Relaxed structures from a DFT study of an adlayer of OH on Al-terminated Al3Ta(110)

They can include metastable forms and reference structures, such as a clean host or a free molecule. Learned potentials proposed many of the starting structures, and made any amorphous part.

A slab (Al66H9O9Ta18), relaxed in rev-vdW-DF2 with the first 48 atoms held:
102
Lattice="10.8783 0 0 -2.7196 12.8247 0 0 0 25" pbc="T T F"
Al 1.36 2.138 6
Al 4.079 2.138 6
Al 6.799 2.138 6
Al 9.518 2.138 6
Al -1.36 6.412 6
Al 1.36 6.412 6
Al 4.079 6.412 6
Al 6.799 6.412 6
Al -1.36 10.687 6
Al 1.36 10.687 6
Al 4.079 10.687 6
Al 6.799 10.687 6
Al 0 0 7.36
Ta 2.72 0 7.36
Al 5.439 0 7.36
Ta 8.159 0 7.36
Ta 0 4.275 7.36
Al 2.72 4.275 7.36
Ta 5.439 4.275 7.36
Al 8.159 4.275 7.36
Al 0 8.55 7.36
Ta 2.72 8.55 7.36
Al 5.439 8.55 7.36
Ta 8.159 8.55 7.36
Al 1.36 2.138 8.72
Al 4.079 2.138 8.72
Al 6.799 2.138 8.72
Al 9.518 2.138 8.72
Al -1.36 6.412 8.72
Al 1.36 6.412 8.72
Al 4.079 6.412 8.72
Al 6.799 6.412 8.72
Al -1.36 10.687 8.72
Al 1.36 10.687 8.72
Al 4.079 10.687 8.72
Al 6.799 10.687 8.72
Ta 0 0 10.079
Al 2.72 0 10.079
Ta 5.439 0 10.079
Al 8.159 0 10.079
Al 0 4.275 10.079
Ta 2.72 4.275 10.079
Al 5.439 4.275 10.079
Ta 8.159 4.275 10.079
Ta 0 8.55 10.079
Al 2.72 8.55 10.079
Ta 5.439 8.55 10.079
Al 8.159 8.55 10.079
Al 1.358 2.138 11.418
Al 4.082 2.138 11.418
Al 6.804 2.143 11.425
Al 9.513 2.142 11.427
Al -1.358 6.407 11.477
Al 1.363 6.402 11.478
Al 4.074 6.401 11.473
Al 6.798 6.405 11.467
Al -1.363 10.699 11.475
Al 1.362 10.7 11.477
Al 4.074 10.699 11.476
Al 6.806 10.696 11.477
Ta 2.718 8.549 12.701
Ta 8.159 8.539 12.707
Ta 5.44 12.818 12.746
Ta 2.72 0 12.777
Ta 0.001 4.278 12.764
Ta 5.437 4.276 12.76
Al 5.44 8.548 12.824
Al -0.001 8.551 12.826
Al 5.451 0.028 12.943
Al 10.866 0.028 12.944
Al 2.722 4.253 12.908
Al 8.156 4.274 12.854
Al 1.361 2.154 14.061
Al 4.078 2.154 14.062
Al 6.792 2.189 14.115
Al 9.526 2.192 14.117
Al 4.075 6.517 14.246
Al -1.364 6.441 14.277
Al 1.366 6.478 14.264
Al 6.81 6.5 14.258
Al -1.364 10.575 14.254
Al 1.363 10.579 14.253
Al 4.067 10.623 14.257
Al 6.809 10.63 14.256
O 5.439 10.152 15.448
O 8.157 2.449 15.487
O 8.139 5.949 15.479
O 2.74 6.01 15.477
O -0.002 6.961 15.455
O 5.443 6.99 15.514
O 0 10.08 15.518
O 2.699 11.072 15.491
O 8.178 11.068 15.492
H 8.141 5.017 15.782
H 2.73 5.088 15.805
H -0.01 7.899 15.755
H 5.443 9.22 15.764
H 2.699 11.995 15.815
H 8.181 11.99 15.819
H 8.159 1.714 16.133
H 5.436 6.483 16.348
H 0 10.579 16.358

A slab (Al66H9O9Ta18), relaxed in rev-vdW-DF2 with the first 48 atoms held:
102
Lattice="10.8783 0 0 -2.7196 12.8247 0 0 0 25" pbc="T T F"
Al 1.36 2.138 6
Al 4.079 2.138 6
Al 6.799 2.138 6
Al 9.518 2.138 6
Al -1.36 6.412 6
Al 1.36 6.412 6
Al 4.079 6.412 6
Al 6.799 6.412 6
Al -1.36 10.687 6
Al 1.36 10.687 6
Al 4.079 10.687 6
Al 6.799 10.687 6
Al 0 0 7.36
Ta 2.72 0 7.36
Al 5.439 0 7.36
Ta 8.159 0 7.36
Ta 0 4.275 7.36
Al 2.72 4.275 7.36
Ta 5.439 4.275 7.36
Al 8.159 4.275 7.36
Al 0 8.55 7.36
Ta 2.72 8.55 7.36
Al 5.439 8.55 7.36
Ta 8.159 8.55 7.36
Al 1.36 2.138 8.72
Al 4.079 2.138 8.72
Al 6.799 2.138 8.72
Al 9.518 2.138 8.72
Al -1.36 6.412 8.72
Al 1.36 6.412 8.72
Al 4.079 6.412 8.72
Al 6.799 6.412 8.72
Al -1.36 10.687 8.72
Al 1.36 10.687 8.72
Al 4.079 10.687 8.72
Al 6.799 10.687 8.72
Ta 0 0 10.079
Al 2.72 0 10.079
Ta 5.439 0 10.079
Al 8.159 0 10.079
Al 0 4.275 10.079
Ta 2.72 4.275 10.079
Al 5.439 4.275 10.079
Ta 8.159 4.275 10.079
Ta 0 8.55 10.079
Al 2.72 8.55 10.079
Ta 5.439 8.55 10.079
Al 8.159 8.55 10.079
Al 4.074 2.129 11.436
Al 6.799 2.124 11.424
Al 9.524 2.125 11.447
Al -1.371 10.705 11.421
Al 1.36 10.682 11.42
Al 4.08 10.682 11.419
Al 6.813 10.705 11.423
Al 1.363 2.128 11.457
Al -1.351 6.424 11.535
Al 1.36 6.397 11.481
Al 4.079 6.404 11.477
Al 6.793 6.437 11.531
Ta 8.161 8.621 12.703
Ta -0.018 4.242 12.761
Al 8.161 4.176 12.771
Ta 5.46 4.278 12.756
Ta 2.723 8.529 12.771
Ta 0.006 12.804 12.768
Ta 5.438 12.801 12.765
Al 0.007 0.003 12.856
Al 2.718 4.223 12.851
Al 0.019 8.582 12.917
Al 5.426 8.586 12.917
Al 5.436 0.016 13.066
Al 4.116 2.196 14.131
Al 6.764 2.157 14.109
Al -1.36 10.677 14.136
Al 1.38 10.701 14.056
Al 4.062 10.701 14.056
Al 6.803 10.678 14.136
Al 9.521 2.088 14.238
Al 4.129 6.409 14.249
Al 1.384 2.13 14.255
Al 1.304 6.384 14.251
O 8.176 7.072 14.492
Al 9.562 5.628 14.714
Al 6.769 5.7 14.692
H 8.189 7.728 15.222
O 2.723 5.947 15.412
O 2.815 2.462 15.542
O 8.161 11.063 15.458
O 0.013 1.693 15.56
O 8.069 2.385 15.559
O -0.058 6.661 15.586
O 5.497 6.698 15.575
H 2.737 5.048 15.801
H 8.164 11.977 15.82
O 8.139 5.095 15.868
H -0.168 7.545 15.987
H 5.594 7.576 15.993
H 8.104 4.124 16.053
H 8.032 1.615 16.162
H 2.852 1.744 16.206
H 0.007 2.364 16.273

A slab (Al66H9O9Ta18), relaxed in rev-vdW-DF2 with the first 48 atoms held:
102
Lattice="10.8783 0 0 -2.7196 12.8247 0 0 0 25" pbc="T T F"
Al 1.36 2.138 6
Al 4.079 2.138 6
Al 6.799 2.138 6
Al 9.518 2.138 6
Al -1.36 6.412 6
Al 1.36 6.412 6
Al 4.079 6.412 6
Al 6.799 6.412 6
Al -1.36 10.687 6
Al 1.36 10.687 6
Al 4.079 10.687 6
Al 6.799 10.687 6
Al 0 0 7.36
Ta 2.72 0 7.36
Al 5.439 0 7.36
Ta 8.159 0 7.36
Ta 0 4.275 7.36
Al 2.72 4.275 7.36
Ta 5.439 4.275 7.36
Al 8.159 4.275 7.36
Al 0 8.55 7.36
Ta 2.72 8.55 7.36
Al 5.439 8.55 7.36
Ta 8.159 8.55 7.36
Al 1.36 2.138 8.72
Al 4.079 2.138 8.72
Al 6.799 2.138 8.72
Al 9.518 2.138 8.72
Al -1.36 6.412 8.72
Al 1.36 6.412 8.72
Al 4.079 6.412 8.72
Al 6.799 6.412 8.72
Al -1.36 10.687 8.72
Al 1.36 10.687 8.72
Al 4.079 10.687 8.72
Al 6.799 10.687 8.72
Ta 0 0 10.079
Al 2.72 0 10.079
Ta 5.439 0 10.079
Al 8.159 0 10.079
Al 0 4.275 10.079
Ta 2.72 4.275 10.079
Al 5.439 4.275 10.079
Ta 8.159 4.275 10.079
Ta 0 8.55 10.079
Al 2.72 8.55 10.079
Ta 5.439 8.55 10.079
Al 8.159 8.55 10.079
Al 1.355 2.134 11.425
Al 4.08 2.14 11.425
Al 6.806 2.138 11.427
Al 9.518 2.133 11.449
Al -1.365 10.694 11.435
Al 1.369 10.697 11.432
Al -1.355 6.412 11.473
Al 1.359 6.407 11.471
Al 4.075 6.406 11.472
Al 6.797 6.409 11.469
Al 4.073 10.703 11.473
Al 6.799 10.695 11.471
Ta 0.004 4.269 12.726
Ta 8.164 8.549 12.724
Ta 2.714 8.551 12.709
Ta 5.439 12.815 12.749
Ta 5.431 4.28 12.754
Al 5.439 8.565 12.844
Ta 0.008 12.817 12.78
Al 5.464 0.035 12.937
Al 10.86 0.017 12.864
Al 2.709 4.239 12.929
Al 8.168 4.251 12.856
Al 0.001 8.576 12.926
Al 1.388 2.101 14.116
Al 4.091 2.154 14.075
Al 6.776 2.18 14.112
Al -1.353 10.669 14.126
Al 1.345 10.674 14.111
Al 9.522 2.142 14.218
Al 1.374 6.42 14.236
Al 9.505 6.382 14.246
Al 4.088 6.499 14.239
Al 6.802 6.489 14.252
Al 4.057 10.643 14.266
Al 6.812 10.678 14.271
O 0.069 1.842 15.511
O 8.098 2.467 15.506
O 8.128 5.925 15.467
O 2.751 6.006 15.474
O -0.003 6.782 15.465
O 5.446 6.989 15.514
O 5.44 10.202 15.469
O 2.619 10.98 15.476
O 8.248 11.071 15.461
H 8.108 4.987 15.755
H 2.764 5.083 15.801
H 5.449 9.275 15.798
H 8.276 11.973 15.844
H -0.014 7.648 15.921
H 2.595 11.849 15.926
H 8.075 1.763 16.186
H 0.09 2.564 16.172
H 5.439 6.475 16.345

A slab (Al66H12O12Ta18), relaxed in rev-vdW-DF2 with the first 48 atoms held:
108
Lattice="10.8783 0 0 -2.7196 12.8247 0 0 0 25" pbc="T T F"
Al 1.36 2.138 6
Al 4.079 2.138 6
Al 6.799 2.138 6
Al 9.518 2.138 6
Al -1.36 6.412 6
Al 1.36 6.412 6
Al 4.079 6.412 6
Al 6.799 6.412 6
Al -1.36 10.687 6
Al 1.36 10.687 6
Al 4.079 10.687 6
Al 6.799 10.687 6
Al 0 0 7.36
Ta 2.72 0 7.36
Al 5.439 0 7.36
Ta 8.159 0 7.36
Ta 0 4.275 7.36
Al 2.72 4.275 7.36
Ta 5.439 4.275 7.36
Al 8.159 4.275 7.36
Al 0 8.55 7.36
Ta 2.72 8.55 7.36
Al 5.439 8.55 7.36
Ta 8.159 8.55 7.36
Al 1.36 2.138 8.72
Al 4.079 2.138 8.72
Al 6.799 2.138 8.72
Al 9.518 2.138 8.72
Al -1.36 6.412 8.72
Al 1.36 6.412 8.72
Al 4.079 6.412 8.72
Al 6.799 6.412 8.72
Al -1.36 10.687 8.72
Al 1.36 10.687 8.72
Al 4.079 10.687 8.72
Al 6.799 10.687 8.72
Ta 0 0 10.079
Al 2.72 0 10.079
Ta 5.439 0 10.079
Al 8.159 0 10.079
Al 0 4.275 10.079
Ta 2.72 4.275 10.079
Al 5.439 4.275 10.079
Ta 8.159 4.275 10.079
Ta 0 8.55 10.079
Al 2.72 8.55 10.079
Ta 5.439 8.55 10.079
Al 8.159 8.55 10.079
Al 1.355 2.122 11.438
Al 4.083 2.123 11.434
Al 6.796 2.121 11.444
Al 9.523 2.119 11.445
Al 1.363 6.389 11.485
Al 4.073 6.393 11.477
Al 6.801 6.419 11.535
Al 9.514 6.417 11.54
Al -1.369 10.707 11.456
Al 1.355 10.679 11.469
Al 4.08 10.678 11.472
Al 6.812 10.708 11.461
Ta 2.718 8.554 12.734
Ta 8.161 8.617 12.696
Ta -0.003 12.809 12.73
Ta 5.44 12.81 12.718
Al 8.165 4.169 12.803
Ta -0.015 4.261 12.777
Ta 5.459 4.26 12.773
Al 2.722 12.82 12.833
Al 8.152 12.807 12.843
Al 0.013 8.543 12.855
Al 5.427 8.546 12.87
Al 2.721 4.209 12.952
Al 1.384 2.043 14.127
Al 4.059 2.048 14.126
Al 9.539 2.047 14.212
Al 6.779 2.05 14.215
Al 1.318 6.46 14.243
Al 4.156 6.459 14.224
Al -1.355 10.624 14.258
Al 1.355 10.631 14.26
Al 4.077 10.73 14.267
Al 6.795 10.67 14.268
O 8.136 7.083 14.5
Al 6.758 5.665 14.719
Al 9.564 5.719 14.712
H 8.079 7.727 15.238
O 2.75 6.033 15.424
O 0.072 1.687 15.521
O 5.37 1.656 15.519
O 0 10.156 15.547
O 5.42 10.268 15.508
O 2.686 11.215 15.462
O 8.179 11.19 15.466
O 8.159 2.384 15.572
O 5.53 6.75 15.637
O -0.058 6.796 15.55
H 2.732 5.105 15.741
H 8.184 12.132 15.744
H 2.664 12.162 15.724
H -0.173 7.733 15.821
H 5.387 9.349 15.846
O 8.166 5.115 15.889
H 8.182 4.139 16.045
H 8.162 1.641 16.211
H 5.352 2.333 16.225
H 0.089 2.391 16.201
H 0.014 10.71 16.352
H 5.238 6.54 16.543

A slab (Al66H12O12Ta18), relaxed in rev-vdW-DF2 with the first 48 atoms held:
108
Lattice="10.8783 0 0 -2.7196 12.8247 0 0 0 25" pbc="T T F"
Al 1.36 2.138 6
Al 4.079 2.138 6
Al 6.799 2.138 6
Al 9.518 2.138 6
Al -1.36 6.412 6
Al 1.36 6.412 6
Al 4.079 6.412 6
Al 6.799 6.412 6
Al -1.36 10.687 6
Al 1.36 10.687 6
Al 4.079 10.687 6
Al 6.799 10.687 6
Al 0 0 7.36
Ta 2.72 0 7.36
Al 5.439 0 7.36
Ta 8.159 0 7.36
Ta 0 4.275 7.36
Al 2.72 4.275 7.36
Ta 5.439 4.275 7.36
Al 8.159 4.275 7.36
Al 0 8.55 7.36
Ta 2.72 8.55 7.36
Al 5.439 8.55 7.36
Ta 8.159 8.55 7.36
Al 1.36 2.138 8.72
Al 4.079 2.138 8.72
Al 6.799 2.138 8.72
Al 9.518 2.138 8.72
Al -1.36 6.412 8.72
Al 1.36 6.412 8.72
Al 4.079 6.412 8.72
Al 6.799 6.412 8.72
Al -1.36 10.687 8.72
Al 1.36 10.687 8.72
Al 4.079 10.687 8.72
Al 6.799 10.687 8.72
Ta 0 0 10.079
Al 2.72 0 10.079
Ta 5.439 0 10.079
Al 8.159 0 10.079
Al 0 4.275 10.079
Ta 2.72 4.275 10.079
Al 5.439 4.275 10.079
Ta 8.159 4.275 10.079
Ta 0 8.55 10.079
Al 2.72 8.55 10.079
Ta 5.439 8.55 10.079
Al 8.159 8.55 10.079
Al -1.362 10.695 11.42
Al 6.802 10.695 11.421
Al 1.352 2.117 11.487
Al 4.08 2.124 11.473
Al 6.796 2.117 11.456
Al 9.53 2.111 11.463
Al 1.354 6.407 11.473
Al 4.088 6.404 11.473
Al 6.804 6.424 11.536
Al 9.513 6.429 11.537
Al 1.358 10.672 11.466
Al 4.079 10.671 11.461
Ta 2.72 8.549 12.74
Ta 8.159 8.617 12.712
Ta -0.007 12.811 12.734
Ta 5.443 12.793 12.729
Al 8.157 4.205 12.785
Ta -0.023 4.268 12.758
Al 2.727 4.256 12.844
Ta 5.466 4.259 12.763
Al 5.415 8.54 12.848
Al 0.025 8.541 12.853
Al 2.718 12.777 12.859
Al 8.159 12.751 12.931
Al -1.348 10.643 14.121
Al 6.781 10.638 14.126
Al 4.053 2.034 14.248
Al 6.772 2.071 14.217
Al 9.531 2.147 14.21
Al 1.299 6.365 14.223
Al 4.147 6.364 14.223
Al 1.36 2.177 14.259
Al 1.366 10.614 14.265
Al 4.077 10.613 14.267
O 8.163 7.119 14.514
Al 6.758 5.704 14.711
Al 9.569 5.694 14.714
H 8.162 7.727 15.281
O 2.724 5.976 15.449
O 5.429 1.584 15.53
O -0.007 1.664 15.464
O 8.138 2.447 15.547
O 2.741 2.632 15.475
O 5.501 10.205 15.539
O -0.067 10.264 15.536
O 2.721 11.167 15.49
O -0.042 6.769 15.558
O 5.49 6.781 15.554
H 0.03 0.718 15.719
H 2.764 3.581 15.728
H 2.715 12.126 15.712
H -0.163 7.716 15.787
H 5.607 7.733 15.768
O 8.162 5.143 15.877
H 8.164 4.167 16.044
H 8.189 1.741 16.222
H 5.388 2.191 16.297
H 2.721 6.523 16.259
H 5.485 10.828 16.293
H -0.051 10.927 16.255

A slab (Al66H12O12Ta18), relaxed in rev-vdW-DF2 with the first 48 atoms held:
108
Lattice="10.8783 0 0 -2.7196 12.8247 0 0 0 25" pbc="T T F"
Al 1.36 2.138 6
Al 4.079 2.138 6
Al 6.799 2.138 6
Al 9.518 2.138 6
Al -1.36 6.412 6
Al 1.36 6.412 6
Al 4.079 6.412 6
Al 6.799 6.412 6
Al -1.36 10.687 6
Al 1.36 10.687 6
Al 4.079 10.687 6
Al 6.799 10.687 6
Al 0 0 7.36
Ta 2.72 0 7.36
Al 5.439 0 7.36
Ta 8.159 0 7.36
Ta 0 4.275 7.36
Al 2.72 4.275 7.36
Ta 5.439 4.275 7.36
Al 8.159 4.275 7.36
Al 0 8.55 7.36
Ta 2.72 8.55 7.36
Al 5.439 8.55 7.36
Ta 8.159 8.55 7.36
Al 1.36 2.138 8.72
Al 4.079 2.138 8.72
Al 6.799 2.138 8.72
Al 9.518 2.138 8.72
Al -1.36 6.412 8.72
Al 1.36 6.412 8.72
Al 4.079 6.412 8.72
Al 6.799 6.412 8.72
Al -1.36 10.687 8.72
Al 1.36 10.687 8.72
Al 4.079 10.687 8.72
Al 6.799 10.687 8.72
Ta 0 0 10.079
Al 2.72 0 10.079
Ta 5.439 0 10.079
Al 8.159 0 10.079
Al 0 4.275 10.079
Ta 2.72 4.275 10.079
Al 5.439 4.275 10.079
Ta 8.159 4.275 10.079
Ta 0 8.55 10.079
Al 2.72 8.55 10.079
Ta 5.439 8.55 10.079
Al 8.159 8.55 10.079
Al 4.071 2.131 11.428
Al 6.804 2.127 11.418
Al 9.527 2.123 11.447
Al 1.358 2.127 11.457
Al 1.357 6.391 11.481
Al 4.082 6.395 11.471
Al 6.805 6.423 11.531
Al 9.514 6.415 11.536
Al -1.371 10.709 11.458
Al 1.366 10.683 11.474
Al 4.076 10.678 11.475
Al 6.81 10.705 11.464
Ta 2.725 8.526 12.734
Ta 8.158 8.616 12.693
Ta 0.004 12.816 12.734
Ta 5.435 12.804 12.723
Al 8.173 4.184 12.784
Ta -0.019 4.257 12.771
Ta 5.467 4.264 12.77
Al 5.432 0.019 12.937
Al 2.712 4.237 12.851
Al 0.012 8.525 12.852
Al 5.434 8.53 12.869
Al -2.712 12.819 12.871
Al 6.78 2.129 14.097
Al 4.091 2.163 14.12
Al 1.376 2.127 14.234
Al 9.527 2.076 14.213
Al 4.139 6.445 14.239
Al 1.35 10.582 14.241
Al 1.324 6.425 14.255
Al -1.362 10.618 14.252
Al 4.079 10.676 14.254
Al 6.795 10.665 14.269
O 8.149 7.083 14.508
Al 6.762 5.699 14.711
Al 9.569 5.696 14.72
H 8.114 7.736 15.239
O 2.749 5.943 15.423
O 0.015 1.683 15.548
O 8.094 2.376 15.541
O 2.792 2.5 15.529
O -0.012 10.126 15.532
O 5.424 10.247 15.507
O 2.684 11.104 15.47
O 8.177 11.176 15.475
O 5.517 6.742 15.646
O -0.053 6.777 15.556
H 2.742 5.005 15.716
H 8.176 12.119 15.749
H -0.165 7.717 15.821
H 5.402 9.33 15.849
H 2.668 12.041 15.756
O 8.147 5.108 15.881
H 8.138 4.133 16.043
H 8.071 1.594 16.131
H 2.816 1.802 16.214
H -0.001 2.358 16.258
H 0.016 10.667 16.345
H 5.236 6.5 16.549

A slab (Al66H12O12Ta18), relaxed in rev-vdW-DF2 with the first 48 atoms held:
108
Lattice="10.8783 0 0 -2.7196 12.8247 0 0 0 25" pbc="T T F"
Al 1.36 2.138 6
Al 4.079 2.138 6
Al 6.799 2.138 6
Al 9.518 2.138 6
Al -1.36 6.412 6
Al 1.36 6.412 6
Al 4.079 6.412 6
Al 6.799 6.412 6
Al -1.36 10.687 6
Al 1.36 10.687 6
Al 4.079 10.687 6
Al 6.799 10.687 6
Al 0 0 7.36
Ta 2.72 0 7.36
Al 5.439 0 7.36
Ta 8.159 0 7.36
Ta 0 4.275 7.36
Al 2.72 4.275 7.36
Ta 5.439 4.275 7.36
Al 8.159 4.275 7.36
Al 0 8.55 7.36
Ta 2.72 8.55 7.36
Al 5.439 8.55 7.36
Ta 8.159 8.55 7.36
Al 1.36 2.138 8.72
Al 4.079 2.138 8.72
Al 6.799 2.138 8.72
Al 9.518 2.138 8.72
Al -1.36 6.412 8.72
Al 1.36 6.412 8.72
Al 4.079 6.412 8.72
Al 6.799 6.412 8.72
Al -1.36 10.687 8.72
Al 1.36 10.687 8.72
Al 4.079 10.687 8.72
Al 6.799 10.687 8.72
Ta 0 0 10.079
Al 2.72 0 10.079
Ta 5.439 0 10.079
Al 8.159 0 10.079
Al 0 4.275 10.079
Ta 2.72 4.275 10.079
Al 5.439 4.275 10.079
Ta 8.159 4.275 10.079
Ta 0 8.55 10.079
Al 2.72 8.55 10.079
Ta 5.439 8.55 10.079
Al 8.159 8.55 10.079
Al -1.365 10.7 11.414
Al 1.357 10.678 11.449
Al 6.803 10.697 11.421
Al 1.352 2.124 11.48
Al 4.081 2.126 11.477
Al 6.794 2.123 11.463
Al 9.533 2.118 11.463
Al -1.362 6.434 11.538
Al 1.355 6.409 11.48
Al 4.08 6.407 11.471
Al 6.802 6.431 11.532
Al 4.084 10.672 11.457
Ta 2.72 8.562 12.738
Ta 8.159 8.621 12.718
Ta -0.006 12.813 12.718
Ta 5.448 12.803 12.719
Al 8.164 4.222 12.779
Ta -0.017 4.275 12.77
Ta 5.463 4.269 12.773
Al 2.711 12.793 12.845
Al 2.723 4.272 12.887
Al 0.028 8.58 12.855
Al 5.414 8.566 12.852
Al 8.167 12.767 12.919
Al -1.352 10.645 14.11
Al 6.786 10.677 14.126
Al 6.79 2.109 14.225
Al 9.523 2.136 14.211
Al 1.35 2.159 14.249
Al 1.315 6.463 14.236
Al 4.161 6.464 14.221
Al 1.365 10.685 14.236
Al 4.097 2.12 14.26
Al 4.106 10.772 14.256
O 8.143 7.106 14.507
Al 6.757 5.668 14.722
Al 9.565 5.707 14.718
H 8.088 7.706 15.278
O 2.751 6.114 15.446
O 5.462 1.571 15.457
O -0.02 1.657 15.462
O 2.722 2.326 15.529
O 8.155 2.473 15.546
O 5.489 10.28 15.494
O -0.058 10.367 15.539
O 2.714 11.182 15.544
O -0.057 6.781 15.557
O 5.54 6.774 15.633
H 5.443 0.617 15.696
H 0.005 0.714 15.725
H 2.726 5.221 15.845
H 5.48 9.334 15.757
O 8.163 5.138 15.891
H -0.183 7.705 15.858
H 8.176 4.158 16.045
H 8.164 1.794 16.25
H -0.078 11.111 16.176
H 2.726 2.958 16.273
H 2.751 10.594 16.325
H 5.253 6.557 16.54

A slab (Al66H15O15Ta18), relaxed in rev-vdW-DF2 with the first 48 atoms held:
114
Lattice="10.8783 0 0 -2.7196 12.8247 0 0 0 25" pbc="T T F"
Al 1.36 2.138 6
Al 4.079 2.138 6
Al 6.799 2.138 6
Al 9.518 2.138 6
Al -1.36 6.412 6
Al 1.36 6.412 6
Al 4.079 6.412 6
Al 6.799 6.412 6
Al -1.36 10.687 6
Al 1.36 10.687 6
Al 4.079 10.687 6
Al 6.799 10.687 6
Al 0 0 7.36
Ta 2.72 0 7.36
Al 5.439 0 7.36
Ta 8.159 0 7.36
Ta 0 4.275 7.36
Al 2.72 4.275 7.36
Ta 5.439 4.275 7.36
Al 8.159 4.275 7.36
Al 0 8.55 7.36
Ta 2.72 8.55 7.36
Al 5.439 8.55 7.36
Ta 8.159 8.55 7.36
Al 1.36 2.138 8.72
Al 4.079 2.138 8.72
Al 6.799 2.138 8.72
Al 9.518 2.138 8.72
Al -1.36 6.412 8.72
Al 1.36 6.412 8.72
Al 4.079 6.412 8.72
Al 6.799 6.412 8.72
Al -1.36 10.687 8.72
Al 1.36 10.687 8.72
Al 4.079 10.687 8.72
Al 6.799 10.687 8.72
Ta 0 0 10.079
Al 2.72 0 10.079
Ta 5.439 0 10.079
Al 8.159 0 10.079
Al 0 4.275 10.079
Ta 2.72 4.275 10.079
Al 5.439 4.275 10.079
Ta 8.159 4.275 10.079
Ta 0 8.55 10.079
Al 2.72 8.55 10.079
Ta 5.439 8.55 10.079
Al 8.159 8.55 10.079
Al 6.809 10.665 11.386
Al 4.07 2.127 11.453
Al 6.787 2.106 11.483
Al 9.524 2.114 11.532
Al 1.354 2.154 11.511
Al 1.354 6.407 11.466
Al 4.083 6.37 11.473
Al 9.511 6.432 11.46
Al 4.081 10.64 11.481
Al -1.335 10.699 11.503
Al 1.376 10.687 11.524
Al 6.815 6.401 11.582
Ta 2.709 0.058 12.725
Ta 5.429 4.231 12.748
Ta -0.026 4.304 12.678
Ta 8.201 8.644 12.743
Al 0.004 8.503 12.803
Ta 2.712 8.513 12.762
Al 8.175 12.66 12.818
Ta 5.461 12.757 12.756
Al 2.71 4.191 12.86
Al 8.133 4.191 12.88
Al 5.447 8.446 12.851
Al 2.725 12.776 12.861
Al 6.753 10.605 14.084
Al 1.371 6.318 14.237
Al 9.45 6.279 14.191
Al 4.105 6.407 14.237
Al 6.844 1.945 14.262
Al 4.035 2.128 14.254
Al 4.048 10.668 14.271
O -0.094 2.812 14.507
O 0.063 11.271 14.511
Al 1.355 1.55 14.619
Al 1.466 9.876 14.726
Al 9.478 1.287 14.762
Al -1.409 10.012 14.781
Al 6.457 5.243 15.098
H 0.086 11.947 15.223
H -0.112 3.436 15.262
O 7.971 6.36 15.333
H 7.664 7.299 15.342
O -0.055 6.624 15.412
O 5.397 1.791 15.535
O 2.727 5.852 15.464
O 5.506 10.221 15.463
O 8.159 2.208 15.608
O 2.597 2.559 15.618
O 2.692 10.961 15.617
H 2.734 4.894 15.681
O 5.314 6.658 15.708
H 5.485 9.281 15.75
H -0.031 7.52 15.848
O 0.081 0.822 15.859
H 2.569 11.888 15.909
O 0.123 9.238 15.954
H -2.51 12.675 16.059
H 5.57 2.543 16.158
H 7.947 2.982 16.195
O -2.128 10.982 16.151
H 2.774 2.267 16.533
H 4.828 6.539 16.546
O 6.62 4.178 16.562
H 8.054 10.561 16.681
H 0.072 9.644 16.84
H 6.827 4.621 17.402

A slab (Al66H15O15Ta18), relaxed in rev-vdW-DF2 with the first 48 atoms held:
114
Lattice="10.8783 0 0 -2.7196 12.8247 0 0 0 25" pbc="T T F"
Al 1.36 2.138 6
Al 4.079 2.138 6
Al 6.799 2.138 6
Al 9.518 2.138 6
Al -1.36 6.412 6
Al 1.36 6.412 6
Al 4.079 6.412 6
Al 6.799 6.412 6
Al -1.36 10.687 6
Al 1.36 10.687 6
Al 4.079 10.687 6
Al 6.799 10.687 6
Al 0 0 7.36
Ta 2.72 0 7.36
Al 5.439 0 7.36
Ta 8.159 0 7.36
Ta 0 4.275 7.36
Al 2.72 4.275 7.36
Ta 5.439 4.275 7.36
Al 8.159 4.275 7.36
Al 0 8.55 7.36
Ta 2.72 8.55 7.36
Al 5.439 8.55 7.36
Ta 8.159 8.55 7.36
Al 1.36 2.138 8.72
Al 4.079 2.138 8.72
Al 6.799 2.138 8.72
Al 9.518 2.138 8.72
Al -1.36 6.412 8.72
Al 1.36 6.412 8.72
Al 4.079 6.412 8.72
Al 6.799 6.412 8.72
Al -1.36 10.687 8.72
Al 1.36 10.687 8.72
Al 4.079 10.687 8.72
Al 6.799 10.687 8.72
Ta 0 0 10.079
Al 2.72 0 10.079
Ta 5.439 0 10.079
Al 8.159 0 10.079
Al 0 4.275 10.079
Ta 2.72 4.275 10.079
Al 5.439 4.275 10.079
Ta 8.159 4.275 10.079
Ta 0 8.55 10.079
Al 2.72 8.55 10.079
Ta 5.439 8.55 10.079
Al 8.159 8.55 10.079
Al 4.06 2.125 11.45
Al -1.363 10.71 11.428
Al 6.795 2.098 11.463
Al 1.348 2.153 11.474
Al -1.34 6.413 11.492
Al 1.369 6.412 11.473
Al 4.09 6.382 11.472
Al 6.808 6.386 11.532
Al 4.071 10.65 11.475
Al 6.804 10.687 11.453
Al 9.533 2.123 11.555
Al 1.354 10.672 11.551
Ta 2.678 0.027 12.738
Ta 0.011 4.337 12.694
Ta 8.179 8.563 12.674
Al 8.182 4.12 12.819
Ta 5.465 4.226 12.774
Ta 2.722 8.524 12.759
Al 5.43 8.479 12.846
Al 2.717 12.769 12.837
Ta 5.432 12.774 12.757
Al 2.724 4.245 12.851
Al 0.02 8.487 12.877
Al 8.142 12.78 12.858
Al -1.429 10.566 14.092
Al 1.369 2.047 14.201
Al 6.809 2.049 14.248
Al 4.082 2.084 14.231
Al 4.139 6.354 14.247
Al 6.769 10.524 14.225
Al 4.068 10.657 14.25
Al 1.327 6.316 14.261
O 8.146 7.096 14.518
Al 6.745 5.669 14.716
Al 9.549 5.739 14.693
O 0.178 11.228 14.781
Al 1.566 9.825 14.915
Al 9.252 0.985 15.043
H -0.455 3.131 15.147
O -0.164 2.183 15.248
H 8.163 7.724 15.27
O 2.7 2.595 15.445
O 8.207 10.834 15.432
O 5.373 1.534 15.534
O 2.744 5.921 15.491
O 5.444 10.142 15.523
H 0.104 11.867 15.518
O -0.013 6.649 15.565
O 5.492 6.75 15.573
O 2.803 11.076 15.605
H 2.682 3.54 15.713
H 2.628 12.036 15.712
O 8.007 2.289 15.774
H 5.607 7.699 15.798
O 8.163 5.101 15.864
H 8.168 4.124 16.014
H 0.115 7.547 16.015
H 7.958 11.64 15.986
H 5.302 2.137 16.302
H 2.721 6.51 16.272
O 0.907 8.959 16.347
H 5.498 10.777 16.269
O 6.861 12.815 16.522
H 7.63 1.933 16.602
H 0.828 9.402 17.205
H 9.977 0.479 17.263
